Relaxed structures: P-1 Bi4O7(010) on Pmn21 Ag3PSe4(010)

1 cell of Bi4O7(010) on 1 of Ag3PSe4(010), with [100] along [001]; the film is strained by +2.9% and +0.8% in the plane and −1.0% along its normal. The learned potential PET-MAD placed the film on the substrate, for up to three pairs of terminations. DFT then relaxed up to 6 Å on each side of the interface, with the rest of the substrate held and the rest of the film rigid, and the same atoms of each slab alone.

The interface (24 Ag, 32 Bi, 56 O, 8 P and 32 Se atoms), relaxed in r2SCAN+rVV10:
152
Lattice="6.8173 0 0 0 7.9721 0 0 0 67.2" pbc="T T F"
Se 3.828 1.784 6.755
Se 3.832 6.195 6.753
Se 0.912 7.962 7.743
P 3.138 0.003 7.898
Ag 6.082 2.116 7.899
Ag 6.08 5.837 7.886
Ag 3.67 3.989 8.258
Se 0.799 3.983 8.787
Se 4.055 0.003 9.957
Ag 6.797 0 10.228
Se 4.387 3.985 10.79
P 6.618 3.987 10.768
Ag 3.01 1.806 11.522
Ag 3.01 6.166 11.522
Se 0.468 2.17 11.849
Se 0.468 5.802 11.849
Se 3.877 1.816 14.058
Se 3.877 6.157 14.058
Ag 6.419 2.18 14.386
Ag 6.419 5.792 14.386
Se 0.975 0 15.134
P 3.195 0 15.178
Ag 3.405 3.986 15.503
Se 0.72 3.986 15.878
Se 4.129 0 17.195
Ag 6.814 0 17.57
Se 4.384 3.986 17.939
P 6.604 3.986 17.896
Ag 3.01 1.806 18.688
Ag 3.01 6.166 18.688
Se 0.468 2.17 19.015
Se 0.468 5.802 19.015
Se 3.877 1.816 21.224
Se 3.877 6.157 21.224
Ag 6.419 2.18 21.552
Ag 6.419 5.792 21.552
Se 0.975 0 22.3
P 3.195 0 22.344
Ag 3.405 3.986 22.669
Se 0.72 3.986 23.044
Se 4.129 0 24.361
Ag 6.814 0 24.736
Se 4.384 3.986 25.105
P 6.604 3.986 25.062
Ag 3.01 1.806 25.854
Ag 3.01 6.166 25.854
Se 0.468 2.17 26.181
Se 0.468 5.802 26.181
Se 3.877 1.816 28.39
Se 3.877 6.157 28.39
Ag 6.419 2.18 28.718
Ag 6.419 5.792 28.718
Se 0.987 7.951 29.364
P 3.207 0.022 29.525
Ag 3.601 3.988 29.912
Se 0.826 3.933 30.104
Se 3.933 0.291 31.597
Ag 6.586 0.324 31.675
P 6.815 3.989 32.164
Ag 3.319 5.849 32.15
Se 4.598 3.702 32.389
Se 0.8 5.947 32.893
Se 0.745 2.229 33.324
Bi 5.503 6.518 35.108
Ag 5.776 2.43 35.219
Bi 2.285 4.25 35.516
O 3.594 5.917 35.879
O 3.672 2.769 36.029
O 6.315 0.149 36.206
O 6.539 5.04 36.176
O 1.842 4.147 37.66
O 6.059 2.573 37.786
O 1.938 0.875 38.016
Bi 6.711 0.581 38.22
Bi 3.516 2.474 38.184
Bi 3.13 6.596 38.188
Bi 6.618 4.569 38.252
O 4.625 0.235 38.513
O 4.615 4.919 38.669
O 0.461 6.542 38.782
O 6.804 0.965 40.279
O 0.164 4.225 40.276
O 2.927 6.326 40.378
O 2.876 2.838 40.646
Bi 4.144 0.621 41.293
Bi 0.986 6.535 41.307
Bi 0.867 2.561 41.511
Bi 4.023 4.625 41.496
O 2.15 0.356 42.184
O 2.077 4.869 42.414
O 4.994 2.233 42.529
O 4.902 6.97 42.538
O 4.553 4.638 44.028
O 0.384 6.325 44.13
O 0.364 3.029 44.311
Bi 1.65 0.563 44.545
Bi 5.149 2.641 44.596
Bi 1.831 4.721 44.648
Bi 5.15 6.626 44.597
O 3.122 2.245 44.886
O 3.097 6.925 45.06
O 5.747 0.644 45.161
O 5.302 3.049 46.661
O 5.394 6.28 46.657
O 1.405 0.419 46.777
O 1.335 4.92 47.006
Bi 6.275 0.656 47.693
Bi 2.616 2.714 47.68
Bi 6.156 4.654 47.897
Bi 2.495 6.719 47.883
O 0.622 2.45 48.57
O 0.549 6.962 48.801
O 3.374 1.091 48.925
O 3.466 4.327 48.915
O 3.025 6.732 50.415
O 5.673 0.446 50.517
O 5.653 5.122 50.698
Bi 0.122 2.656 50.932
Bi 3.622 0.747 50.984
Bi 3.621 4.734 50.982
Bi 0.302 6.815 51.035
O 1.594 4.339 51.273
O 1.569 1.046 51.447
O 4.219 2.737 51.548
O 3.866 0.401 53.044
O 3.774 5.143 53.047
O 6.694 2.512 53.164
O 6.624 7.013 53.393
Bi 4.747 2.75 54.08
Bi 1.088 4.807 54.066
Bi 0.967 0.84 54.27
Bi 4.628 6.748 54.284
O 5.912 4.543 54.957
O 5.844 1.037 55.217
O 1.811 3.117 55.264
O 1.97 6.444 55.266
O 1.523 0.835 56.781
O 4.183 2.458 56.944
O 4.187 7.122 57.027
Bi 2.181 2.811 57.297
Bi 2.1 6.794 57.342
Bi 5.69 0.745 57.397
Bi 5.262 4.886 57.459
O 0.051 6.537 57.548
O 2.76 4.802 57.677
O 0.13 3.143 57.919
O 2.498 7.304 59.344
O 2.194 2.378 59.4
O 5.328 4.621 59.607
O 5.166 1.416 59.779
Bi 6.562 3.08 60.045
Bi 3.225 0.911 60.434

The strained slab of P-1 Bi4O7(010) alone (32 Bi and 56 O atoms), relaxed in r2SCAN+rVV10:
88
Lattice="6.8173 0 0 0 7.9721 0 0 0 38.4" pbc="T T F"
Bi 5.594 6.448 6.551
Bi 2.257 4.29 6.961
O 3.662 5.933 7.207
O 3.486 2.744 7.401
O 6.596 4.984 7.598
O 6.313 0.036 7.66
O 1.858 4.225 9.074
O 6.045 2.565 9.313
O 1.934 0.856 9.453
Bi 3.556 2.474 9.539
Bi 6.708 0.576 9.649
Bi 3.125 6.626 9.607
Bi 6.625 4.559 9.689
O 4.618 0.255 9.95
O 4.62 4.919 10.039
O 0.457 6.537 10.217
O 0.007 0.938 11.718
O 0.172 4.233 11.711
O 2.946 6.333 11.768
O 2.9 2.842 12.052
Bi 4.167 0.62 12.706
Bi 1.009 6.534 12.719
Bi 0.89 2.56 12.923
Bi 4.047 4.625 12.909
O 2.174 0.355 13.596
O 2.1 4.868 13.826
O 5.017 2.232 13.941
O 4.926 6.968 13.95
O 4.576 4.637 15.441
O 0.407 6.324 15.543
O 0.387 3.028 15.724
Bi 1.673 0.562 15.958
Bi 5.173 2.64 16.008
Bi 5.173 6.625 16.01
Bi 1.854 4.72 16.06
O 3.145 2.244 16.298
O 3.12 6.924 16.472
O 5.771 0.643 16.573
O 5.325 3.048 18.073
O 5.417 6.279 18.07
O 1.428 0.418 18.189
O 1.358 4.919 18.418
Bi 6.299 0.655 19.106
Bi 2.639 2.713 19.092
Bi 6.18 4.653 19.31
Bi 2.518 6.718 19.296
O 0.645 2.449 19.983
O 0.572 6.961 20.213
O 3.398 1.09 20.337
O 3.489 4.325 20.328
O 3.048 6.731 21.827
O 5.696 0.445 21.929
O 5.676 5.121 22.11
Bi 0.145 2.655 22.345
Bi 3.645 0.746 22.396
Bi 3.645 4.733 22.395
Bi 0.326 6.814 22.447
O 1.617 4.338 22.685
O 1.592 1.045 22.859
O 4.243 2.736 22.96
O 3.889 0.4 24.456
O 3.797 5.142 24.46
O 6.717 2.511 24.576
O 6.647 7.012 24.805
Bi 4.771 2.749 25.492
Bi 1.111 4.806 25.479
Bi 0.99 0.839 25.682
Bi 4.652 6.747 25.697
O 5.935 4.542 26.369
O 5.868 1.036 26.63
O 1.835 3.116 26.676
O 1.993 6.444 26.679
O 1.546 0.834 28.193
O 4.207 2.457 28.357
O 4.21 7.12 28.44
Bi 2.204 2.81 28.71
Bi 5.713 0.744 28.809
Bi 2.123 6.793 28.754
Bi 5.285 4.885 28.872
O 0.074 6.536 28.96
O 2.783 4.801 29.09
O 0.153 3.142 29.332
O 2.217 2.377 30.813
O 2.522 7.303 30.757
O 5.351 4.62 31.02
O 5.19 1.415 31.191
Bi 6.585 3.079 31.458
Bi 3.248 0.91 31.846

The interface (24 Ag, 32 Bi, 56 O, 8 P and 32 Se atoms), relaxed in r2SCAN+rVV10:
152
Lattice="6.8173 0 0 0 7.9721 0 0 0 67.2" pbc="T T F"
Se 3.828 1.784 6.727
Se 3.832 6.195 6.725
Se 0.912 7.962 7.716
P 3.138 0.003 7.87
Ag 6.082 2.116 7.871
Ag 6.08 5.837 7.858
Ag 3.67 3.989 8.23
Se 0.799 3.983 8.759
Se 4.055 0.003 9.929
Ag 6.797 0 10.2
P 6.618 3.987 10.74
Se 4.387 3.985 10.763
Ag 3.01 1.806 11.494
Ag 3.01 6.166 11.494
Se 0.468 2.17 11.822
Se 0.468 5.802 11.822
Se 3.877 1.816 14.03
Se 3.877 6.157 14.03
Ag 6.419 2.18 14.358
Ag 6.419 5.792 14.358
Se 0.975 0 15.107
P 3.195 0 15.15
Ag 3.405 3.986 15.476
Se 0.72 3.986 15.85
Se 4.129 0 17.168
Ag 6.814 0 17.543
Se 4.384 3.986 17.911
P 6.604 3.986 17.868
Ag 3.01 1.806 18.66
Ag 3.01 6.166 18.66
Se 0.468 2.17 18.988
Se 0.468 5.802 18.988
Se 3.877 1.816 21.196
Se 3.877 6.157 21.196
Ag 6.419 2.18 21.524
Ag 6.419 5.792 21.524
Se 0.975 0 22.273
P 3.195 0 22.316
Ag 3.405 3.986 22.641
Se 0.72 3.986 23.016
Se 4.129 0 24.334
Ag 6.814 0 24.708
P 6.604 3.986 25.034
Se 4.384 3.986 25.077
Ag 3.01 1.806 25.826
Ag 3.01 6.166 25.826
Se 0.468 2.17 26.153
Se 0.468 5.802 26.153
Se 3.877 1.816 28.362
Se 3.877 6.157 28.362
Ag 6.419 2.18 28.69
Ag 6.419 5.792 28.69
Se 0.964 -0.001 29.513
P 3.194 0 29.45
Ag 3.355 3.986 29.872
Se 0.668 3.984 30.267
Se 4.208 7.967 31.421
Ag 0.271 7.96 32.112
Se 4.358 3.982 32.314
Ag 2.65 1.859 32.38
P 6.614 3.978 32.35
Ag 2.649 6.103 32.39
Se 0.396 2.196 33.55
Se 0.392 5.757 33.557
Bi 3.83 7.877 35.093
Bi 3.526 3.926 35.567
O 5.506 3.947 35.904
O 5.66 7.864 35.853
O 3.078 1.61 36.133
O 3.113 6.197 36.194
O 3.219 3.885 37.715
O 0.771 5.541 37.797
O 0.74 2.222 37.909
Bi 6.228 7.825 38.034
Bi 6.174 3.925 38.055
Bi 2.729 1.844 38.268
Bi 2.741 5.911 38.318
O 4.731 1.453 38.545
O 4.764 6.194 38.639
O 2.095 7.863 38.73
O 2.579 2.307 40.278
O 2.506 5.542 40.34
O 6.449 7.622 40.359
O 6.504 4.156 40.574
Bi 5.213 1.939 41.283
Bi 1.553 7.854 41.297
Bi 1.672 3.88 41.501
Bi 5.333 5.944 41.486
O 0.389 1.675 42.174
O 0.462 6.187 42.404
O 4.454 0.316 42.528
O 4.363 3.552 42.519
O 4.803 5.957 44.018
O 2.155 7.643 44.12
O 2.176 4.348 44.301
Bi 0.89 1.882 44.535
Bi 4.207 3.96 44.586
Bi 0.709 6.04 44.638
Bi 4.206 7.944 44.587
O 6.235 3.564 44.876
O 6.26 0.271 45.05
O 3.609 1.963 45.151
O 3.963 7.598 46.647
O 4.055 4.368 46.651
O 1.134 1.738 46.767
O 1.205 6.239 46.996
Bi 3.081 1.975 47.683
Bi 6.741 4.033 47.67
Bi 0.044 0.065 47.873
Bi 3.2 5.973 47.887
O 1.917 3.768 48.56
O 1.99 0.308 48.791
O 5.982 2.409 48.915
O 5.891 5.645 48.906
O 6.331 0.078 50.405
O 3.683 1.764 50.507
O 3.704 6.441 50.688
Bi 2.418 3.975 50.922
Bi 2.237 0.161 51.025
Bi 5.734 2.065 50.974
Bi 5.735 6.053 50.972
O 0.946 5.657 51.263
O 0.97 2.365 51.437
O 5.137 4.056 51.538
O 5.491 1.72 53.034
O 5.583 6.461 53.038
O 2.662 3.831 53.154
O 2.733 0.36 53.383
Bi 4.609 4.068 54.07
Bi 1.452 6.126 54.057
Bi 4.728 0.094 54.274
Bi 1.572 2.159 54.26
O 3.445 5.862 54.947
O 3.491 2.391 55.205
O 0.607 4.465 55.219
O 0.538 7.695 55.279
O 1.01 2.142 56.837
O 5.178 3.823 56.949
O 5.203 0.546 57.011
Bi 0.394 0.184 57.296
Bi 0.386 4.1 57.253
Bi 3.772 6.078 57.482
Bi 3.718 2.178 57.562
O 2.393 7.798 57.623
O 2.371 4.437 57.731
O 6.743 6.12 57.903
O 0.056 0.391 59.444
O 0.038 3.85 59.4
O 4.387 6.08 59.628
O 4.343 2.156 59.727
Bi 6.345 6.093 60.011
Bi 6.169 2.134 60.478

The strained slab of P-1 Bi4O7(010) alone (32 Bi and 56 O atoms), relaxed in r2SCAN+rVV10:
88
Lattice="6.8173 0 0 0 7.9721 0 0 0 38.4" pbc="T T F"
Bi 3.748 7.859 6.493
Bi 3.578 3.908 6.984
O 5.552 7.839 7.292
O 5.537 3.928 7.351
O 3.055 1.613 7.544
O 3.08 6.158 7.596
O 3.19 3.872 9.086
O 0.748 5.528 9.239
O 0.722 2.209 9.349
Bi 6.191 7.811 9.434
Bi 6.167 3.907 9.503
Bi 2.712 1.83 9.679
Bi 2.72 5.898 9.728
O 4.714 1.448 9.967
O 4.74 6.181 10.053
O 2.085 7.851 10.137
O 2.575 2.308 11.688
O 2.492 5.521 11.751
O 6.435 7.604 11.775
O 6.489 4.139 12.007
Bi 5.198 1.925 12.703
Bi 1.538 7.839 12.716
Bi 1.657 3.865 12.921
Bi 5.318 5.929 12.906
O 0.374 1.66 13.593
O 0.447 6.172 13.824
O 4.439 0.301 13.948
O 4.348 3.537 13.938
O 4.788 5.942 15.438
O 2.14 7.628 15.54
O 2.161 4.333 15.721
Bi 0.875 1.867 15.955
Bi 4.192 3.945 16.005
Bi 4.191 7.929 16.007
Bi 0.694 6.025 16.058
O 6.22 3.549 16.296
O 6.245 0.256 16.47
O 3.594 1.948 16.571
O 4.04 4.353 18.071
O 3.948 7.583 18.067
O 1.119 1.723 18.187
O 1.19 6.224 18.416
Bi 3.066 1.96 19.103
Bi 6.726 4.018 19.09
Bi 0.029 0.051 19.293
Bi 3.185 5.958 19.307
O 1.902 3.753 19.98
O 1.975 0.294 20.211
O 5.967 2.394 20.334
O 5.876 5.63 20.325
O 6.317 0.063 21.825
O 3.668 1.75 21.927
O 3.689 6.426 22.108
Bi 2.403 3.96 22.342
Bi 2.222 0.146 22.444
Bi 5.72 2.051 22.394
Bi 5.72 6.038 22.392
O 0.931 5.643 22.682
O 0.956 2.35 22.856
O 5.122 4.041 22.958
O 5.476 1.705 24.454
O 5.568 6.447 24.457
O 2.648 3.816 24.574
O 2.718 0.345 24.802
Bi 4.594 4.054 25.49
Bi 1.437 6.111 25.476
Bi 4.713 0.079 25.694
Bi 1.557 2.144 25.68
O 3.43 5.847 26.367
O 3.476 2.376 26.624
O 0.592 4.451 26.639
O 0.523 7.68 26.698
O 0.995 2.127 28.257
O 5.188 0.531 28.431
O 5.163 3.808 28.369
Bi 0.379 0.169 28.716
Bi 0.371 4.085 28.673
Bi 3.757 6.063 28.902
Bi 3.703 2.163 28.982
O 2.378 7.783 29.043
O 2.356 4.422 29.151
O 6.728 6.105 29.322
O 0.023 3.836 30.819
O 0.041 0.376 30.864
O 4.372 6.065 31.047
O 4.328 2.142 31.146
Bi 6.33 6.078 31.431
Bi 6.154 2.119 31.898
